Relaxed structures from a DFT study of one Al atom on free-standing pristine graphene, at 6% biaxial tension

They can include metastable forms and reference structures, such as a clean host or a free molecule. Learned potentials proposed many of the starting structures, and made any amorphous part.

A slab (AlC72), relaxed in r2SCAN+rVV10:
73
Lattice="15.6122 0 0 -7.8061 13.5206 0 0 0 14" pbc="T T F"
C 1.312 0.779 5.95
C 14.299 0.779 5.95
C -0.001 1.536 5.95
C 7.805 12.026 5.949
C -6.495 12.784 5.949
C 6.492 12.783 5.949
C 3.908 0.774 5.965
C 6.506 0.771 5.967
C 9.104 0.771 5.967
C 11.702 0.774 5.966
C 2.613 1.53 5.964
C 5.206 1.524 5.967
C 7.805 1.523 5.968
C 10.404 1.524 5.967
C 12.997 1.53 5.965
C -0.001 3.039 5.964
C 2.606 3.03 5.965
C 5.205 3.026 5.967
C 7.805 3.025 5.968
C 10.406 3.026 5.968
C 13.004 3.03 5.966
C -1.304 3.783 5.966
C 1.302 3.783 5.965
C 3.904 3.779 5.967
C 6.504 3.777 5.968
C 9.105 3.777 5.968
C 11.705 3.779 5.967
C -1.303 5.282 5.967
C 1.301 5.282 5.967
C 3.903 5.281 5.967
C 6.504 5.279 5.968
C 9.106 5.279 5.968
C 11.708 5.281 5.968
C -2.605 6.031 5.967
C -0.001 6.032 5.967
C 2.603 6.031 5.967
C 5.203 6.03 5.967
C 7.805 6.029 5.968
C 10.407 6.03 5.968
C -2.603 7.532 5.967
C -0.001 7.533 5.967
C 2.601 7.532 5.967
C 5.202 7.53 5.967
C 7.805 7.53 5.967
C 10.409 7.531 5.967
C -3.904 8.281 5.967
C -1.302 8.283 5.968
C 1.3 8.283 5.967
C 3.901 8.281 5.967
C 6.503 8.28 5.967
C 9.107 8.28 5.967
C -3.902 9.783 5.967
C -1.301 9.785 5.967
C 1.299 9.785 5.967
C 3.9 9.783 5.967
C 6.502 9.779 5.965
C 9.107 9.779 5.966
C -5.201 10.532 5.966
C -2.602 10.536 5.967
C -0.001 10.536 5.967
C 2.599 10.535 5.967
C 5.198 10.532 5.966
C 7.805 10.523 5.964
C -5.193 12.032 5.964
C -2.6 12.038 5.967
C -0.001 12.039 5.967
C 2.598 12.038 5.967
C 5.191 12.032 5.964
C -3.898 12.789 5.966
C -1.3 12.791 5.967
C 1.298 12.791 5.967
C 3.895 12.788 5.966
Al 15.598 0.019 8.051

A slab (AlC72), relaxed in r2SCAN+rVV10:
73
Lattice="15.6122 0 0 -7.8061 13.5206 0 0 0 14" pbc="T T F"
C 2.603 1.48 5.95
C 2.603 2.996 5.95
C 1.291 3.754 5.95
C 1.291 0.722 5.95
C 3.905 0.729 5.964
C 6.498 0.735 5.965
C 9.097 0.736 5.965
C 11.696 0.735 5.965
C 14.289 0.729 5.963
C -0.022 1.48 5.95
C 5.2 1.485 5.965
C 7.798 1.488 5.965
C 10.396 1.488 5.965
C 12.993 1.485 5.964
C -0.022 2.995 5.95
C 5.2 2.991 5.964
C 7.798 2.989 5.965
C 10.396 2.989 5.965
C 12.994 2.991 5.964
C -1.323 3.747 5.964
C 3.905 3.748 5.963
C 6.498 3.742 5.965
C 9.097 3.741 5.965
C 11.696 3.741 5.965
C -1.316 5.247 5.965
C 3.898 5.248 5.964
C 6.497 5.244 5.965
C 9.097 5.243 5.965
C 11.698 5.244 5.965
C 1.291 5.257 5.963
C -2.615 5.996 5.965
C -0.012 6.001 5.964
C 2.594 6.001 5.964
C 5.196 5.996 5.965
C 7.796 5.994 5.965
C 10.397 5.995 5.965
C -2.613 7.498 5.965
C -0.011 7.499 5.965
C 2.592 7.499 5.965
C 5.194 7.498 5.965
C 7.796 7.496 5.965
C 10.398 7.496 5.965
C -3.913 8.247 5.965
C -1.313 8.249 5.965
C 1.291 8.249 5.965
C 3.894 8.249 5.965
C 6.495 8.247 5.965
C 9.097 8.247 5.965
C -3.912 9.748 5.965
C -1.311 9.75 5.965
C 3.893 9.749 5.965
C 6.493 9.748 5.965
C 9.097 9.747 5.965
C 1.291 9.75 5.965
C -5.214 10.497 5.965
C -2.612 10.499 5.965
C -0.01 10.501 5.965
C 2.592 10.501 5.965
C 5.193 10.498 5.965
C 7.795 10.497 5.965
C -5.213 11.996 5.964
C -2.61 12.001 5.965
C -0.009 12.003 5.965
C 2.591 12.002 5.965
C 5.192 12 5.965
C 7.794 11.996 5.964
C -6.516 12.74 5.963
C -3.909 12.749 5.965
C 6.49 12.749 5.964
C -1.31 12.753 5.965
C 1.291 12.754 5.965
C 3.891 12.753 5.965
Al 1.295 2.237 8.05

A slab (C72), relaxed in r2SCAN+rVV10:
72
Lattice="15.6122 0 0 -7.8061 13.5206 0 0 0 14" pbc="T T F"
C 1.299 0.75 6.997
C 3.902 0.75 7
C 6.503 0.75 7.002
C 9.106 0.75 7.002
C 11.708 0.75 7
C 14.31 0.75 6.997
C -0.002 1.502 6.997
C 2.6 1.501 6.999
C 5.202 1.501 7.001
C 7.804 1.501 7.003
C 10.406 1.501 7.001
C 13.008 1.501 6.999
C -0.002 3.004 6.999
C 2.6 3.003 7
C 5.202 3.003 7.002
C 7.805 3.003 7.003
C 10.407 3.003 7.002
C 13.009 3.003 7
C -1.303 3.755 7
C 1.299 3.755 7
C 3.901 3.755 7.001
C 6.503 3.755 7.003
C 9.105 3.755 7.003
C 11.707 3.755 7.001
C -1.303 5.257 7.001
C 1.299 5.257 7.001
C 3.901 5.257 7.002
C 6.504 5.257 7.003
C 9.106 5.257 7.003
C 11.708 5.257 7.002
C -2.604 6.008 7.002
C -0.002 6.008 7.002
C 2.6 6.008 7.002
C 5.202 6.008 7.003
C 7.804 6.008 7.003
C 10.406 6.008 7.003
C -2.604 7.51 7.003
C -0.002 7.51 7.003
C 2.6 7.51 7.003
C 5.203 7.51 7.002
C 7.805 7.51 7.002
C 10.407 7.51 7.002
C -3.905 8.262 7.002
C -1.303 8.262 7.003
C 1.299 8.262 7.003
C 3.901 8.262 7.002
C 6.503 8.262 7.001
C 9.105 8.262 7.001
C -3.905 9.764 7.001
C -1.303 9.764 7.003
C 1.299 9.764 7.003
C 3.901 9.764 7.001
C 6.504 9.764 7
C 9.106 9.764 7
C -5.206 10.515 7
C -2.604 10.515 7.002
C -0.002 10.515 7.003
C 2.6 10.515 7.002
C 5.202 10.515 7
C 7.804 10.515 6.999
C -5.206 12.017 6.999
C -2.604 12.017 7.001
C -0.002 12.017 7.003
C 2.6 12.017 7.001
C 5.202 12.017 6.999
C 7.805 12.017 6.997
C -6.507 12.768 6.997
C -3.905 12.768 7
C -1.303 12.768 7.002
C 1.299 12.768 7.002
C 3.901 12.768 7
C 6.503 12.768 6.997
